Relaxed structures: HfSe2 on GeS

In the stack, the two sheets are strained by up to about 3% to share a cell.

The stack (Ge24Hf16S24Se32), relaxed in r2SCAN+rVV10:
96
Lattice="9.8916 0 0 -2.5466 19.7234 0 0 0 22.9728" pbc="T T F"
Ge 3.098 0.692 7.005
Ge 8.655 2.333 7.008
Ge 4.325 3.98 7.015
Ge -0.018 5.621 7.006
Ge 5.552 7.266 7.008
Ge 1.203 8.909 7.004
Ge 6.777 10.552 6.99
Ge 2.428 12.195 7.005
Ge 7.999 13.839 6.981
Ge 3.657 15.482 7.006
Ge -0.673 17.127 6.989
Ge 4.885 18.769 7.008
S 9.559 0.127 7.307
S 5.225 1.773 7.306
S 0.89 3.416 7.294
S 6.449 5.061 7.32
S 2.111 6.702 7.273
S 7.676 8.348 7.302
S 3.334 9.988 7.263
S -0.987 11.634 7.269
S 4.559 13.273 7.272
S 0.236 14.921 7.257
S 5.785 16.562 7.292
S 1.458 18.208 7.273
S 2.462 0.944 9.32
S 8.014 2.589 9.327
S 3.68 4.24 9.33
S -0.653 5.886 9.33
S 4.904 7.531 9.319
S 0.573 9.172 9.329
S 6.135 10.814 9.295
S 1.798 12.448 9.326
S 7.365 14.095 9.284
S 3.021 15.725 9.322
S -1.303 17.378 9.298
S 4.243 19.014 9.322
Ge 5.89 1.503 9.615
Ge 1.547 3.161 9.606
Ge 7.116 4.798 9.64
Ge 2.768 6.457 9.585
Ge 8.331 8.095 9.623
Ge 4.002 9.745 9.57
Ge -0.346 11.379 9.588
Ge 5.235 13.023 9.571
Ge 0.879 14.656 9.573
Ge 6.462 16.302 9.589
Ge 2.11 17.936 9.581
Ge -2.212 19.588 9.614
Se 8.079 0.582 12.848
Se 6.055 6.742 12.848
Se 1.74 1.811 12.867
Se 5.291 3.052 12.852
Se 8.843 4.278 12.851
Se 2.497 5.505 12.87
Se -0.287 7.973 12.86
Se 3.253 9.2 12.87
Se 6.816 10.437 12.852
Se 0.472 11.673 12.871
Se 4.01 12.901 12.866
Se 7.571 14.139 12.858
Se 1.228 15.379 12.873
Se 4.77 16.605 12.856
Se -1.565 17.839 12.863
Se 1.982 19.08 12.863
Hf 0.307 0.173 14.42
Hf 3.868 1.412 14.421
Hf 7.409 2.636 14.41
Hf 1.068 3.869 14.426
Hf 4.628 5.105 14.416
Hf 8.168 6.332 14.415
Hf 1.832 7.565 14.43
Hf 5.384 8.798 14.412
Hf -0.964 10.03 14.422
Hf 2.594 11.264 14.428
Hf 6.139 12.497 14.414
Hf -0.202 13.733 14.427
Hf 3.352 14.965 14.421
Hf 6.895 16.198 14.417
Hf 0.56 17.437 14.427
Hf 4.106 18.664 14.412
Se 5.985 1.001 15.975
Se 9.527 2.232 15.975
Se 3.19 3.464 15.976
Se 6.745 4.694 15.975
Se 0.395 5.927 15.977
Se 3.955 7.159 15.976
Se 7.498 8.39 15.976
Se 1.155 9.624 15.979
Se 4.715 10.856 15.975
Se 8.257 12.092 15.975
Se 1.915 13.325 15.979
Se 5.471 14.556 15.975
Se -0.878 15.795 15.975
Se 2.678 17.028 15.978
Se 6.222 18.258 15.974
Se -0.117 19.493 15.975
